Relaxed structures: Fm-3m LiF(100) on P63/mmc MoS2(0001)

9 cells of LiF(100) on 8 of MoS2(0001), with [01-3] along [11-20]; the film is strained by +2.8% and −4.0% in the plane and +0.8% along its normal. The learned potential PET-MAD placed the film on the substrate, for up to three pairs of terminations. DFT then relaxed up to 6 Å on each side of the interface, with the rest of the substrate held and the rest of the film rigid, and the same atoms of each slab alone.

The interface (81 F, 81 Li, 32 Mo and 64 S atoms), relaxed in r2SCAN+rVV10:
258
Lattice="-6.3495 0 0 3.1748 -10.9977 0 0 0 53.76" pbc="T T F"
S -1.589 -10.08 6.581
S 1.586 -10.08 6.581
S -3.176 -7.33 6.581
S -0.001 -7.33 6.581
S -4.763 -4.581 6.581
S -1.589 -4.581 6.581
S -3.176 -1.832 6.581
S -0.001 -1.832 6.581
Mo -3.177 -9.164 8.136
Mo -0.002 -9.164 8.136
Mo -1.59 -6.415 8.136
Mo 1.585 -6.415 8.136
Mo -3.177 -3.666 8.136
Mo -0.002 -3.666 8.136
Mo -4.764 -0.916 8.136
Mo -1.59 -0.916 8.136
S -1.589 -10.079 9.692
S 1.585 -10.079 9.692
S -3.177 -7.33 9.692
S -0.002 -7.33 9.692
S -4.764 -4.58 9.692
S -1.589 -4.58 9.692
S -3.177 -1.831 9.692
S -0.002 -1.831 9.692
S -3.175 -9.165 12.742
S 0 -9.165 12.742
S -1.587 -6.415 12.742
S 1.587 -6.415 12.742
S -3.175 -3.666 12.742
S 0 -3.666 12.742
S -4.762 -0.916 12.742
S -1.587 -0.916 12.742
Mo -1.587 -10.081 14.298
Mo 1.587 -10.081 14.298
Mo -3.175 -7.332 14.298
Mo 0 -7.332 14.298
Mo -4.762 -4.582 14.298
Mo -1.587 -4.582 14.298
Mo -3.175 -1.833 14.298
Mo 0 -1.833 14.298
S -3.175 -9.165 15.853
S 0 -9.165 15.853
S -1.587 -6.415 15.853
S 1.587 -6.415 15.853
S -3.175 -3.666 15.853
S 0 -3.666 15.853
S -4.762 -0.916 15.853
S -1.587 -0.916 15.853
S -1.587 -10.081 18.943
S 1.587 -10.081 18.943
S -3.175 -7.332 18.943
S 0 -7.332 18.943
S -4.762 -4.582 18.943
S -1.587 -4.582 18.943
S -3.175 -1.833 18.943
S 0 -1.833 18.943
Mo -3.175 -9.165 20.499
Mo 0 -9.165 20.499
Mo -1.587 -6.415 20.499
Mo 1.587 -6.415 20.499
Mo -3.175 -3.666 20.499
Mo 0 -3.666 20.499
Mo -4.762 -0.916 20.499
Mo -1.587 -0.916 20.499
S -1.587 -10.081 22.055
S 1.587 -10.081 22.055
S -3.175 -7.332 22.055
S 0 -7.332 22.055
S -4.762 -4.582 22.055
S -1.587 -4.582 22.055
S -3.175 -1.833 22.055
S 0 -1.833 22.055
S -3.163 -9.177 25.119
S 0.015 -9.175 25.117
S -1.576 -6.426 25.118
S 1.603 -6.427 25.119
S -3.161 -3.676 25.117
S 0.014 -3.677 25.118
S -4.748 -0.925 25.117
S -1.574 -0.929 25.119
Mo -1.572 -10.09 26.672
Mo 1.598 -10.095 26.674
Mo -3.161 -7.344 26.675
Mo 0.012 -7.344 26.672
Mo -4.746 -4.591 26.673
Mo -1.576 -4.592 26.674
Mo -3.164 -1.844 26.673
Mo 0.015 -1.841 26.673
S -3.161 -9.183 28.225
S 0.015 -9.171 28.228
S -1.572 -6.428 28.224
S 1.601 -6.425 28.228
S -3.163 -3.678 28.23
S 0.018 -3.675 28.224
S -4.746 -0.92 28.226
S -1.576 -0.935 28.227
F 0.737 -10.646 31.135
F -1.73 -9.425 31.135
F 2.147 -8.201 31.135
F -0.318 -6.982 31.135
F -2.792 -5.756 31.135
F 1.092 -4.538 31.135
F -1.381 -3.313 31.133
F -3.847 -2.094 31.137
F 0.032 -0.87 31.134
Li 2.682 -10.03 31.193
Li 0.207 -8.816 31.185
Li -2.258 -7.589 31.199
Li 1.618 -6.37 31.181
Li -0.852 -5.148 31.199
Li -3.319 -3.923 31.183
Li 0.558 -2.707 31.196
Li -1.905 -1.477 31.187
Li -4.38 -0.264 31.19
Li 0.738 -10.646 33.146
Li -1.729 -9.424 33.148
Li 2.147 -8.201 33.146
Li -0.316 -6.98 33.148
Li -2.793 -5.757 33.148
Li 1.093 -4.537 33.145
Li -1.382 -3.314 33.148
Li -3.846 -2.092 33.145
Li 0.032 -0.87 33.148
F 2.678 -10.034 33.154
F 0.208 -8.814 33.154
F -2.261 -7.591 33.154
F 1.619 -6.369 33.154
F -0.85 -5.147 33.153
F -3.319 -3.925 33.154
F 0.56 -2.704 33.153
F -1.907 -1.48 33.154
F -4.378 -0.26 33.154
F 0.738 -10.646 35.151
Li 2.677 -10.035 35.154
F -1.732 -9.424 35.151
Li 0.208 -8.813 35.154
F 2.149 -8.202 35.151
Li -2.261 -7.591 35.154
F -0.321 -6.98 35.151
Li 1.62 -6.369 35.154
F -2.79 -5.758 35.151
Li -0.849 -5.147 35.154
F 1.09 -4.536 35.151
Li -3.319 -3.925 35.154
F -1.379 -3.314 35.151
Li 0.561 -2.703 35.154
F -3.848 -2.092 35.151
Li -1.909 -1.481 35.154
F 0.032 -0.87 35.151
Li -4.378 -0.26 35.154
Li 0.737 -10.646 37.153
F 2.678 -10.035 37.153
Li -1.732 -9.424 37.153
F 0.208 -8.813 37.153
Li 2.148 -8.202 37.153
F -2.261 -7.591 37.153
Li -0.321 -6.98 37.153
F 1.619 -6.369 37.153
Li -2.79 -5.758 37.153
F -0.85 -5.147 37.153
Li 1.09 -4.536 37.153
F -3.319 -3.925 37.153
Li -1.379 -3.314 37.153
F 0.561 -2.703 37.153
Li -3.848 -2.092 37.153
F -1.908 -1.481 37.153
Li 0.032 -0.87 37.153
F -4.377 -0.259 37.153
F 0.737 -10.646 39.151
Li 2.678 -10.035 39.151
F -1.732 -9.424 39.151
Li 0.208 -8.813 39.151
F 2.148 -8.202 39.151
Li -2.261 -7.591 39.151
F -0.321 -6.98 39.151
Li 1.619 -6.369 39.151
F -2.79 -5.758 39.151
Li -0.85 -5.147 39.151
F 1.09 -4.536 39.151
Li -3.319 -3.925 39.151
F -1.379 -3.314 39.151
Li 0.561 -2.703 39.151
F -3.848 -2.092 39.151
Li -1.908 -1.481 39.151
F 0.032 -0.87 39.151
Li -4.377 -0.259 39.151
Li 0.737 -10.646 41.15
F 2.678 -10.035 41.15
Li -1.732 -9.424 41.15
F 0.208 -8.813 41.15
Li 2.148 -8.202 41.15
F -2.261 -7.591 41.15
Li -0.321 -6.98 41.15
F 1.619 -6.369 41.15
Li -2.79 -5.758 41.15
F -0.85 -5.147 41.15
Li 1.09 -4.536 41.15
F -3.319 -3.925 41.15
Li -1.379 -3.314 41.15
F 0.561 -2.703 41.15
Li -3.848 -2.092 41.15
F -1.908 -1.481 41.15
Li 0.032 -0.87 41.15
F -4.377 -0.259 41.15
F 0.737 -10.646 43.149
Li 2.678 -10.035 43.149
F -1.732 -9.424 43.149
Li 0.208 -8.813 43.149
F 2.148 -8.202 43.149
Li -2.261 -7.591 43.149
F -0.321 -6.98 43.149
Li 1.619 -6.369 43.149
F -2.79 -5.758 43.149
Li -0.85 -5.147 43.149
F 1.09 -4.536 43.149
Li -3.319 -3.925 43.149
F -1.379 -3.314 43.149
Li 0.561 -2.703 43.149
F -3.848 -2.092 43.149
Li -1.908 -1.481 43.149
F 0.032 -0.87 43.149
Li -4.377 -0.259 43.149
F 2.678 -10.035 45.15
F 0.209 -8.813 45.15
F -2.26 -7.591 45.15
F 1.62 -6.369 45.15
F -0.849 -5.147 45.15
F -3.318 -3.925 45.15
F 0.562 -2.703 45.15
F -1.907 -1.481 45.15
F -4.377 -0.259 45.15
Li 0.746 -10.644 45.159
Li -1.723 -9.422 45.159
Li 2.157 -8.2 45.159
Li -0.312 -6.978 45.159
Li -2.782 -5.756 45.159
Li 1.099 -4.535 45.159
Li -1.371 -3.312 45.159
Li -3.84 -2.091 45.159
Li 0.04 -0.869 45.159
Li 2.681 -10.036 47.104
Li 0.211 -8.814 47.104
Li -2.258 -7.592 47.104
Li 1.622 -6.37 47.104
Li -0.847 -5.148 47.104
Li -3.316 -3.926 47.104
Li 0.564 -2.704 47.104
Li -1.905 -1.482 47.104
Li -4.374 -0.26 47.104
F 0.74 -10.645 47.186
F -1.729 -9.423 47.186
F 2.151 -8.201 47.186
F -0.318 -6.979 47.186
F -2.787 -5.757 47.186
F 1.093 -4.535 47.186
F -1.376 -3.313 47.186
F -3.845 -2.091 47.186
F 0.035 -0.869 47.186

The strained slab of Fm-3m LiF(100) alone (81 F and 81 Li atoms), relaxed in r2SCAN+rVV10:
162
Lattice="-6.3495 0 0 3.1748 -10.9977 0 0 0 30.24" pbc="T T F"
F 0.737 -10.648 7.099
F -1.733 -9.427 7.099
F 2.149 -8.204 7.1
F -0.321 -6.983 7.099
F -2.789 -5.761 7.099
F 1.09 -4.539 7.099
F -1.379 -3.317 7.099
F -3.849 -2.095 7.099
F 0.031 -0.873 7.098
Li 2.679 -10.037 7.159
Li 0.206 -8.817 7.159
Li -2.262 -7.595 7.16
Li 1.618 -6.372 7.158
Li -0.853 -5.152 7.158
Li -3.32 -3.928 7.159
Li 0.56 -2.707 7.158
Li -1.909 -1.484 7.158
Li -4.378 -0.263 7.159
Li 0.735 -10.649 9.11
F 2.678 -10.037 9.122
Li -1.735 -9.429 9.114
F 0.208 -8.816 9.122
Li 2.145 -8.206 9.108
F -2.261 -7.593 9.122
Li -0.323 -6.984 9.11
F 1.619 -6.372 9.122
Li -2.792 -5.761 9.111
F -0.85 -5.15 9.122
Li 1.087 -4.54 9.11
F -3.319 -3.928 9.122
Li -1.381 -3.317 9.111
F 0.561 -2.706 9.122
Li -3.852 -2.096 9.11
F -1.908 -1.483 9.122
Li 0.029 -0.874 9.11
F -4.378 -0.262 9.122
F 0.737 -10.648 11.122
Li 2.674 -10.038 11.122
F -1.733 -9.426 11.121
Li 0.206 -8.816 11.122
F 2.148 -8.204 11.122
Li -2.264 -7.594 11.121
F -0.322 -6.982 11.121
Li 1.617 -6.372 11.121
F -2.791 -5.76 11.121
Li -0.852 -5.15 11.121
F 1.089 -4.538 11.121
Li -3.323 -3.928 11.122
F -1.38 -3.316 11.121
Li 0.558 -2.706 11.121
F -3.849 -2.095 11.122
Li -1.911 -1.484 11.122
F 0.031 -0.872 11.122
Li -4.381 -0.262 11.122
Li 0.735 -10.648 13.123
F 2.675 -10.037 13.123
Li -1.734 -9.426 13.123
F 0.206 -8.815 13.123
Li 2.146 -8.204 13.123
F -2.263 -7.593 13.123
Li -0.323 -6.982 13.123
F 1.617 -6.371 13.123
Li -2.792 -5.76 13.123
F -0.852 -5.149 13.123
Li 1.088 -4.538 13.123
F -3.321 -3.927 13.123
Li -1.381 -3.316 13.123
F 0.559 -2.705 13.123
Li -3.85 -2.094 13.123
F -1.91 -1.483 13.123
Li 0.03 -0.872 13.123
F -4.379 -0.261 13.123
F 0.735 -10.648 15.122
Li 2.675 -10.037 15.122
F -1.734 -9.426 15.122
Li 0.206 -8.815 15.122
F 2.146 -8.204 15.122
Li -2.263 -7.593 15.122
F -0.323 -6.982 15.122
Li 1.617 -6.371 15.122
F -2.792 -5.76 15.122
Li -0.852 -5.149 15.122
F 1.088 -4.538 15.122
Li -3.321 -3.927 15.122
F -1.381 -3.316 15.122
Li 0.559 -2.705 15.122
F -3.85 -2.094 15.122
Li -1.91 -1.483 15.122
F 0.03 -0.872 15.122
Li -4.379 -0.261 15.122
Li 0.735 -10.648 17.121
F 2.675 -10.037 17.121
Li -1.734 -9.426 17.121
F 0.206 -8.815 17.121
Li 2.146 -8.204 17.121
F -2.263 -7.593 17.121
Li -0.323 -6.982 17.121
F 1.617 -6.371 17.121
Li -2.792 -5.76 17.121
F -0.852 -5.149 17.121
Li 1.088 -4.538 17.121
F -3.321 -3.927 17.121
Li -1.381 -3.316 17.121
F 0.559 -2.705 17.121
Li -3.85 -2.094 17.121
F -1.91 -1.483 17.121
Li 0.03 -0.872 17.121
F -4.379 -0.261 17.121
F 0.735 -10.648 19.119
Li 2.675 -10.037 19.119
F -1.734 -9.426 19.119
Li 0.206 -8.815 19.119
F 2.146 -8.204 19.119
Li -2.263 -7.593 19.119
F -0.323 -6.982 19.119
Li 1.617 -6.371 19.119
F -2.792 -5.76 19.119
Li -0.852 -5.149 19.119
F 1.088 -4.538 19.119
Li -3.321 -3.927 19.119
F -1.381 -3.316 19.119
Li 0.559 -2.705 19.119
F -3.85 -2.094 19.119
Li -1.91 -1.483 19.119
F 0.03 -0.872 19.119
Li -4.379 -0.261 19.119
Li 0.744 -10.646 21.129
F 2.676 -10.037 21.12
Li -1.725 -9.424 21.129
F 0.207 -8.815 21.12
Li 2.155 -8.203 21.129
F -2.262 -7.593 21.12
Li -0.314 -6.981 21.129
F 1.618 -6.371 21.12
Li -2.784 -5.758 21.129
F -0.851 -5.149 21.12
Li 1.097 -4.537 21.129
F -3.32 -3.927 21.12
Li -1.373 -3.315 21.129
F 0.56 -2.705 21.12
Li -3.842 -2.093 21.129
F -1.909 -1.483 21.12
Li 0.038 -0.871 21.129
F -4.379 -0.261 21.12
Li 2.679 -10.038 23.074
Li 0.209 -8.816 23.074
Li -2.26 -7.594 23.074
Li 1.62 -6.372 23.074
Li -0.849 -5.15 23.074
Li -3.318 -3.928 23.074
Li 0.562 -2.706 23.074
Li -1.907 -1.484 23.074
Li -4.376 -0.262 23.074
F 0.738 -10.647 23.157
F -1.731 -9.425 23.157
F 2.149 -8.203 23.157
F -0.32 -6.981 23.157
F -2.789 -5.759 23.157
F 1.091 -4.537 23.157
F -1.378 -3.315 23.157
F -3.847 -2.093 23.157
F 0.033 -0.871 23.157
